Relaxed structures: amorphous Hf61Ba39 oxynitride with 44% N

A learned potential made each cell by melting and quenching, and DFT then relaxed it at 0 K.

A cell of the glass, with its volume free (Ba17Hf27N26O32), relaxed in r2SCAN+rVV10:
102
Lattice="12.0949 0 0 0 12.0949 0 0 0 12.0949" pbc="T T T"
Hf 0.361 0.213 0.012
Ba 10.48 3.234 0.13
Hf 6.24 5.723 0.1
Ba 3.289 2.899 0.338
Ba 7.75 10.082 0.255
Hf 1.429 9.258 0.633
O 4.098 5.96 0.787
Ba 10.18 7.287 1.165
O 0.783 2.067 1.263
N 7.638 0.592 1.473
Hf 4.373 8.154 1.619
Ba 4.567 11.548 1.713
N 0.617 11.402 1.95
O 5.849 9.376 2.061
N 6.665 5.466 2.158
N 0.254 8.377 2.218
O 2.919 9.473 2.253
N 9.668 10.231 2.326
Hf 9.176 0.111 2.705
O 3.928 3.603 2.828
N 10.314 1.943 2.916
Hf 0.175 1.109 2.982
Hf 4.749 5.383 2.978
Ba 6.403 2.378 3.134
Hf 11.582 10.143 3.197
Ba 1.418 4.436 3.27
N 3.632 7.051 3.275
O 11.047 4.912 3.496
O 9.209 6.833 3.51
Hf 1.757 8.087 3.566
O 5.227 0.1 3.994
Ba 7.848 9.17 3.967
Hf 7.666 5.605 4.069
N 1.265 2.037 4.436
Hf 10.205 3.348 4.363
N 11.324 11.859 4.542
N 8.183 11.955 4.467
O 5.728 5.294 4.712
O 0.862 6.601 4.676
N 1.104 9.551 4.701
N 8.272 3.818 4.777
Hf 10.913 6.771 4.831
Ba 3.035 11.142 4.975
N 10.562 8.69 5.46
Hf 6.34 0.039 5.635
O 6.117 2.128 5.593
Hf 9.718 0.296 5.816
O 7.871 6.745 5.842
Hf 0.409 1.374 6.131
N 10.466 2.256 6.202
O 6.61 10.071 6.184
Ba 3.68 2.831 6.304
Hf 11.937 10.1 6.297
N 10.775 5.511 6.504
Hf 7.653 2.794 6.664
O 1.29 11.79 6.695
Ba 5.423 6.803 6.777
O 3.78 8.954 6.819
N 4.759 11.916 7.018
O 7.96 0.869 7.074
Ba 1.887 7.085 7.137
Hf 8.906 5.961 7.348
N 10.48 11.309 7.319
O 3.735 5.077 7.413
Ba 8.697 9.475 7.442
N 0.919 2.857 7.451
Hf 11.106 3.732 7.646
Hf 5.142 10.035 7.638
O 0.638 9.159 7.87
O 8.913 3.965 7.982
O 6.372 3.207 8.14
O 7.183 5.915 8.572
O 9.383 7.347 8.637
O 6.395 8.617 8.892
O 3.383 2.735 8.973
Ba 2.021 11.139 9.053
Ba 5.249 1.027 9.243
Ba 9.719 0.822 9.409
Hf 3.979 4.66 9.369
Hf 1.296 2.95 9.548
N 11.382 3.415 9.633
O 4.436 10.339 9.569
N 3.708 6.837 9.703
Hf 7.371 4.193 9.768
Ba 11.44 8.485 9.91
Hf 7.796 7.349 10.118
Hf 4.733 8.466 10.369
N 2.228 4.603 10.586
O 7.433 11.978 10.58
O 1.449 1.256 10.656
O 8.251 2.658 10.808
N 5.557 4.285 10.76
O 9.141 8.473 11.076
N 8.057 5.603 11.189
N 0.695 10.456 11.277
Hf 2.614 6.503 11.407
N 6.193 7.701 11.608
O 0.844 7.427 11.733
O 10.621 0.718 11.789
Hf 7.108 1.32 11.824
N 3.327 8.561 11.937
O 5.139 1.255 12.045

A cell of the glass, with its volume free (Ba16Hf26N24O32), relaxed in r2SCAN+rVV10:
98
Lattice="11.8092 0 0 0 11.8092 0 0 0 11.8092" pbc="T T T"
Hf 3.047 6.653 0.085
N 5.517 10.228 0.155
Hf 8.523 1.24 0.32
Ba 2.387 11.164 0.387
N 5.131 6.979 0.611
N 10.438 5.297 0.741
N 2.844 8.638 0.68
N 8.451 3.283 0.989
Ba 3.323 2.832 1.139
O 10.914 8.106 1.126
N 10.487 1.121 1.213
N 0.516 3.028 1.16
Hf 0.754 4.983 1.483
Hf 4.665 8.704 1.544
Ba 9.804 10.261 1.579
O 5.584 4.133 1.667
Hf 5.915 11.488 1.748
O 2.816 5.338 1.805
O 4.191 0.578 2.047
Hf 10.334 3.224 2.037
O 7.656 0.62 2.101
O 0.851 11.009 2.408
Hf 5.189 5.982 2.53
O 6.838 7.18 2.781
Ba 9.472 6.595 2.919
Ba 1.095 8.37 2.891
N 5.721 10.046 3.125
O 11.44 4.781 3.164
O 4.065 7.551 3.21
Hf 11.524 0.628 3.289
Ba 7.097 3.055 3.378
O 8.763 9.016 3.541
O 10.099 2.301 3.746
Hf 6.904 8.702 4.179
Ba 3.375 11.068 4.184
O 5.556 5.058 4.269
N 10.383 11.287 4.465
O 8.482 4.971 4.564
N 0.985 1.156 4.788
O 10.971 7.855 4.772
Ba 7.939 0.455 5.257
O 1.78 8.439 5.367
Hf 9.884 9.444 5.358
Ba 10.823 4.094 5.58
Ba 3.398 6.199 5.583
O 3.169 3.572 5.704
N 4.368 1.046 5.84
Hf 6.981 5.37 5.817
O 6.414 7.393 5.756
O 6.926 3.123 5.914
N 7.825 9.734 5.924
Hf 2.319 1.863 6.183
Hf 11.475 0.232 6.302
Hf 5.036 2.919 6.595
O 0.712 5.754 6.6
Hf 0.183 7.638 6.656
N 11.534 10.071 6.662
Hf 2.145 9.671 6.899
O 9.724 0.843 7.038
O 5.258 4.94 6.982
N 4.357 9.624 6.956
O 10.038 7.795 7.336
Hf 6.464 9.092 7.327
N 2.367 11.713 7.331
O 0.644 1.868 7.514
O 8.196 5.309 7.472
Hf 4.554 11.686 7.602
N 5.832 1.842 8.186
O 3.198 2.604 8.25
Ba 8.305 2.668 8.241
N 1.49 8.343 8.179
N 6.325 10.718 8.555
Hf 9.093 6.696 8.674
O 7.227 7.817 8.762
Hf 1.862 1.024 9.049
Ba 1.456 4.944 9.04
Ba 10.084 10.304 9.095
Ba 5.571 5.828 9.206
N 10.493 5.499 9.642
Hf 4.653 2.164 9.72
Ba 3.668 9.073 9.721
N 3.791 0.297 9.764
O 3.355 6.586 9.963
O 9.665 8.034 10.246
O 0.477 0.081 10.332
Hf 6.431 11.443 10.448
O 9.963 2.361 10.537
O 1.624 2.463 10.536
N 7.633 5.043 10.606
O 4.707 3.881 10.83
Hf 9.483 4.353 11.01
N 8.326 11.224 11.129
N 6.476 1.682 11.165
Hf 11.057 6.869 11.345
Hf 11.677 1.75 11.388
Ba 7.462 8.016 11.53
N 1.093 6.115 11.583
Hf 6.571 3.729 11.782

A cell of the glass, with its volume free (Ba18Hf27N26O33), relaxed in r2SCAN+rVV10:
104
Lattice="12.2107 0 0 0 12.2107 0 0 0 12.2107" pbc="T T T"
N 3.823 2.808 0.103
Hf 5.523 7.417 0.253
O 7.882 1.637 0.421
N 10.86 2.56 0.948
Hf 6.043 2.858 0.875
Hf 3.507 4.621 0.996
O 3.383 11.235 1.111
N 12.098 8.609 1.19
Hf 11.916 0.633 1.372
Hf 0.736 6.76 1.367
Ba 6.919 11.631 1.385
O 10.128 11.812 1.394
Hf 1.845 9.822 1.488
O 7.73 3.896 1.718
N 1.53 4.715 1.705
N 8.786 8.805 1.769
Hf 10.791 9.903 2
O 5.583 1.377 2.119
Hf 9.029 2.346 2.093
O 5.057 4.189 2.111
N 2.328 7.702 2.165
N 0.46 11.083 2.241
Hf 11.973 3.588 2.365
Ba 9.306 5.911 2.383
N 5.692 7.655 2.351
Ba 3.144 1.043 2.563
N 0.434 1.723 2.933
O 11.9 6.054 2.999
Hf 7.285 8.639 3.17
O 8.387 1.122 3.447
N 10.163 3.698 3.361
Hf 3.931 7.859 3.395
O 3.287 9.945 3.576
N 6.667 10.463 3.792
O 10.764 9.526 3.9
Hf 1.617 5.593 3.959
Ba 6.329 5.062 4.109
N 3.643 6.024 4.277
O 7.751 7.312 4.587
Hf 4.925 10.447 4.718
N 0.992 3.855 4.798
Ba 9.29 11.425 4.753
Hf 0.567 1.886 4.926
Ba 0.876 10.411 4.92
O 2.11 0.76 5.327
Ba 10.457 7.237 5.348
Ba 6.572 1.604 5.363
Hf 10.016 3.387 5.353
O 4.794 8.566 5.376
N 8.099 3.547 5.716
N 1.183 6.622 5.728
N 10.996 1.59 6.033
Hf 3.782 6.104 6.37
O 8.136 9.512 6.359
O 10.92 4.759 6.492
Hf 6.984 7.63 6.648
N 5.126 11.19 6.606
N 5.751 5.944 6.704
O 11.702 8.872 6.67
Hf 0.743 4.973 6.82
N 8.137 0.258 7.015
O 2.851 4.493 7.105
O 2.141 9.84 7.094
Hf 7.073 10.763 7.417
Ba 3.242 1.821 7.501
O 8.558 6.922 7.487
Hf 1.054 7.954 7.492
Hf 4.132 9.476 7.53
Hf 9.836 1.06 7.733
O 3.243 7.564 7.683
Ba 7.72 4.473 7.927
O 5.463 2.567 7.982
N 6.065 8.849 8.146
N 0.644 6.138 8.441
Ba 9.904 9.084 8.495
O 10.783 11.853 8.709
Ba 1.098 11.253 9.036
O 9.235 2.248 9.219
O 0.418 8.831 9.292
O 3.931 10.029 9.403
O 7.634 10.74 9.397
Ba 4.52 4.429 9.629
Ba 6.475 1.147 9.719
O 1.973 3.067 9.744
O 3.281 0.384 10.211
Hf 6.127 9.48 10.173
Ba 2.839 7.547 10.305
Ba 12.197 4.713 10.384
Ba 9.529 12.024 11
O 6.423 3.405 11.104
Hf 2.438 1.855 11.189
N 7.132 7.978 11.214
N 10.256 9.447 11.197
O 5.74 11.306 11.204
Ba 8.855 3.841 11.321
Hf 12.203 8.774 11.301
Hf 3.718 10.826 11.406
O 0.656 6.809 11.534
N 1.694 9.937 11.585
N 4.589 8.933 11.687
N 4.239 5.937 11.867
O 0.898 0.929 12.011
Hf 8.986 8.109 12.038
O 9.745 6.271 12.122

A cell of the glass, with its volume free (Ba17Hf27N26O32), relaxed in r2SCAN+rVV10:
102
Lattice="12.032 0 0 0 12.032 0 0 0 12.032" pbc="T T T"
O 9.851 2.877 0.017
Hf 3.62 6.188 0.001
Ba 9.038 10.45 0.039
O 6.657 2.482 0.191
Hf 6.792 6.557 0.263
Ba 2.47 10.627 0.32
Hf 9.882 5.797 0.571
Hf 5.569 9.335 0.777
N 9.934 7.816 0.958
N 0.655 2.639 1.144
N 5.04 7.208 1.108
N 10.591 0.443 1.176
O 2.103 5.495 1.201
Ba 0.548 7.652 1.23
O 3.973 2.423 1.296
N 7.33 9.644 1.821
Hf 10.496 2.609 1.956
N 7.908 6.151 2.013
N 10.632 4.729 2.151
Hf 2.241 2.023 2.267
O 0.486 9.845 2.419
N 4.535 10.074 2.5
N 1.953 0.094 2.649
Hf 8.587 8.003 2.639
Hf 11.814 11.804 2.668
Ba 6.203 2.301 2.811
O 8.752 2.933 3.012
O 11.399 1.698 3.542
Ba 5.417 6.455 3.531
Hf 9.091 4.962 3.58
Hf 6.335 10.166 3.641
Ba 0.79 4.798 3.651
Hf 3.256 11.005 3.921
O 0.414 7.348 4.017
O 2.134 2.722 4.115
O 9.616 6.974 4.178
O 6.885 12.02 4.337
N 7.407 8.64 4.37
N 11.074 11.028 4.424
Hf 0.312 9.329 4.451
O 4.566 3.967 4.562
O 7.281 4.901 4.551
Ba 9.008 1.376 5.032
O 10.383 4.649 5.124
N 2.126 9.878 5.19
N 3.559 0.499 5.349
O 4.933 10.336 5.34
Ba 0.554 0.9 5.725
Hf 3.512 2.568 5.684
Hf 11.119 6.609 5.728
Ba 9.226 10.102 5.858
Hf 6.016 4.271 6.021
Hf 5.625 0.181 6.119
O 5.36 6.22 6.1
Ba 2.957 7.137 6.104
O 11.246 8.634 6.114
O 0.785 5.77 6.247
Ba 7.758 6.979 6.29
N 5.449 2.218 6.365
O 7.795 3.315 6.689
Hf 3.196 10.657 6.98
O 7.491 0.521 7.096
O 10.296 0.603 7.277
N 2.691 3.289 7.452
O 10.252 6.197 7.518
Ba 9.947 3.54 7.618
O 1.653 11.668 7.666
N 4.868 11.557 8.02
N 3.178 8.999 8.11
Hf 6.617 2.318 8.199
N 5.723 4.336 8.175
Hf 8.883 0.004 8.621
Ba 0.502 5.181 8.672
O 2.936 6.093 8.664
O 9.088 10.07 8.714
Ba 11.892 10.389 8.722
O 7.375 6.849 8.789
Hf 3.805 4.219 8.857
Ba 5.759 8.915 9.131
Ba 2.141 1.424 9.345
N 8.049 3.358 9.438
Hf 2.294 7.817 9.446
O 0.347 7.922 9.352
Hf 6.981 5.119 9.626
N 7.201 0.711 9.726
Ba 9.688 7.591 9.66
N 4.721 2.201 9.826
Hf 5.306 0.151 9.932
N 9.826 0.713 10.286
O 0.26 2.916 10.37
N 2.924 4.222 10.921
O 0.691 11.896 10.873
Hf 8.28 2.11 10.982
N 5.535 5.19 11.179
O 8.405 5.701 11.166
N 4.997 10.707 11.315
Hf 11.396 1.272 11.425
N 2.822 7.895 11.372
O 6.909 8.319 11.396
O 11.616 5.594 11.484
Hf 4.807 3.182 11.607
Hf 1.033 4.163 11.866

A cell of the glass, with its volume free (Ba17Hf25N24O31), relaxed in r2SCAN+rVV10:
97
Lattice="11.8291 0 0 0 11.8291 0 0 0 11.8291" pbc="T T T"
O 8.644 4.793 0.03
O 1.677 9.603 0.005
O 5.129 3.548 0.103
O 2.061 6.416 0.196
O 7.763 7.55 0.208
Ba 2.611 3.253 0.254
Ba 10.475 1.106 0.53
O 5.412 10.298 0.632
Ba 8.007 10.053 0.971
Ba 7.287 3.103 1.292
Ba 4.984 0.74 1.408
N 1.48 0.712 1.514
Hf 8.711 6.291 1.453
O 10.637 5.848 1.803
Hf 2.664 6.342 2.143
Ba 11.54 9.13 2.086
O 4.512 6.922 2.239
O 10.001 11.145 2.27
N 2.469 4.393 2.642
O 7.424 5.39 2.62
O 9.101 8.012 2.599
O 9.461 2.093 2.81
O 7.252 11.771 2.891
Ba 11.534 3.824 3.271
Hf 2.046 0.286 3.398
O 3.434 10.542 3.355
O 3.746 1.457 3.58
N 1.756 7.442 3.557
Ba 5.766 9.599 3.552
Hf 9.055 0.374 3.669
Hf 3.202 3.388 4.214
N 0.858 10.518 4.153
O 5.19 3.654 4.422
Ba 5.51 6.106 4.38
Hf 9.558 7.434 4.468
Hf 2.379 9.159 4.481
O 1.435 1.935 4.622
Ba 8.17 3.811 4.614
N 10.961 5.896 5.005
N 9.81 9.338 5.1
O 8.101 1.387 5.24
Hf 1.069 6.407 5.368
N 7.821 7.243 5.408
O 10.583 0.307 5.468
Ba 5.531 1.195 5.579
N 2.672 4.835 5.68
Hf 11.514 10.17 5.816
O 11.039 3.147 5.903
N 6.59 10.577 5.939
N 0.932 8.376 6.083
N 3.793 9.107 6.121
Hf 0.346 1.47 6.304
Hf 8.123 9.386 6.424
N 8.531 4.533 6.932
Hf 8.991 0.784 6.956
Hf 10.557 4.829 6.954
N 1.357 11.475 6.985
N 0.682 5.755 7.445
Hf 7.887 6.401 7.374
Hf 2.237 9.535 7.458
Hf 5.416 9.903 7.461
Hf 2.121 4.313 7.57
O 4.13 1.355 7.701
N 6.7 8.349 7.657
N 9.032 10.767 7.786
N 1.44 2.385 7.925
N 9.788 6.935 7.931
O 11.624 9.598 8.054
N 10.575 1.238 8.173
O 7.521 1.439 8.203
Hf 11.752 7.553 8.198
Ba 4.468 6.801 8.261
Hf 2.619 0.482 8.562
O 2.069 7.923 8.729
N 3.57 10.411 8.683
O 10.786 4.03 8.889
O 3.423 4.604 8.999
O 6.749 5.758 8.999
Hf 10.843 11.17 9.074
Hf -0.001 2.347 9.355
Ba 5.218 2.644 9.536
Ba 8.337 3.719 9.478
N 6.306 10.526 9.522
Hf 7.796 0.035 9.689
Ba 8.446 8.458 9.804
N 0.64 0.358 10.042
O 0.011 7.657 10.237
O 4.055 8.239 10.612
Hf 4.632 10.277 10.597
N 9.496 10.991 10.594
N 3.559 0.381 10.793
Hf 2.013 7.985 10.764
O 7.463 1.382 11.118
Ba 11.217 5.386 11.208
O 0.161 3.014 11.261
Hf 1.803 11.595 11.595
Ba 5.584 6.227 11.712

A cell of the glass, with its volume free (Ba16Hf26N24O32), relaxed in r2SCAN+rVV10:
98
Lattice="11.9353 0 0 0 11.9353 0 0 0 11.9353" pbc="T T T"
O 7.082 8.949 0.185
O 9.177 1.592 0.305
Hf 4.441 11.81 0.276
Hf 7.164 1.371 0.661
N 5.928 3.041 0.651
O 10.975 4.645 0.798
N 7.546 6 1.026
O 6.276 11.414 1.03
Hf 5.807 5.07 1.204
N 3.973 6.788 1.218
N 11.658 1.097 1.465
Ba 2.099 2.096 1.533
O 1.471 4.724 1.57
O 11.828 8.949 1.795
Ba 9.722 7.237 1.904
Hf 11.475 10.995 2.038
N 3.381 11.748 1.976
Hf 9.644 1.462 2.369
Ba 5.344 8.725 2.358
Hf 2.986 5.651 2.509
N 7.626 1.383 2.662
Hf 11.645 4.253 2.696
N 4.638 4.645 3.057
N 10.033 11.596 3.261
O 10.246 3.012 3.483
Ba 5.215 1.949 3.605
O 0.917 10.95 3.579
O 8.038 8.06 3.716
Ba 7.698 10.758 3.69
O 1.108 3.276 3.762
O 11.305 5.809 3.776
Hf 2.932 11.082 3.862
O 2.946 9.09 4.108
Ba 0.405 8.28 4.173
O 2.721 6.423 4.3
O 5.03 11.015 4.476
Ba 0.029 1.162 4.871
N 5.295 7.498 5.033
Hf 4.673 5.318 5.078
Hf 7.22 7.139 5.247
N 2.653 0.507 5.404
Ba 9.301 4.085 5.616
O 6.664 5.111 5.558
Ba 1.418 4.679 5.784
Hf 3.38 8.017 5.791
N 4.201 3.479 5.932
O 7.214 10.544 6.31
O 1.448 8.217 6.542
Hf 5.262 11.068 6.474
O 3.553 6.19 6.739
N 5.501 1.101 6.929
Hf 3.18 1.751 6.854
O 10.585 2.048 6.883
Hf 5.945 3.043 7.069
N 7.941 7.613 7.072
O 3.909 9.512 7.149
O 11.219 4.797 7.199
O 7.874 3.179 7.418
Ba 1.215 10.603 7.787
N 1.499 2.587 7.951
Hf 7.458 9.372 7.973
Ba 8.629 0.874 8.193
Hf 11.468 3.113 8.334
N 3.207 0.344 8.437
Ba 5.867 5.987 8.394
Ba 1.391 6.604 8.542
Ba 9.956 6.698 8.561
N 5.885 10.735 8.621
N 5.229 2.973 8.939
Hf 5.11 0.806 9.184
Hf 4.476 9.309 9.221
O 6.277 8.365 9.524
O 11.715 8.897 9.468
N 8.591 10.155 9.467
O 3.545 7.536 9.568
O 10.371 2.018 9.731
Hf 2.045 1.553 9.789
O 11.495 4.721 9.833
O 8.006 5.923 9.764
O 0.77 0.085 10.124
Hf 10.158 9.453 10.576
N 6.623 0.571 10.652
Hf 6.772 10.446 10.778
Hf 4.688 3.405 10.863
N 3.78 1.438 10.982
N 2.862 4.347 10.975
N 4.395 10.172 11.029
Ba 9.068 4.025 11.102
N 5.45 5.501 11.087
O 0.759 2.538 11.173
Hf 3.526 6.29 11.222
O 1.395 6.616 11.214
O 9.42 7.72 11.249
Hf 7.384 7.101 11.271
Hf 11.163 0.934 11.391
Hf 0.752 4.673 11.459
Ba 1.439 9.202 11.743
N 10.805 10.85 11.856
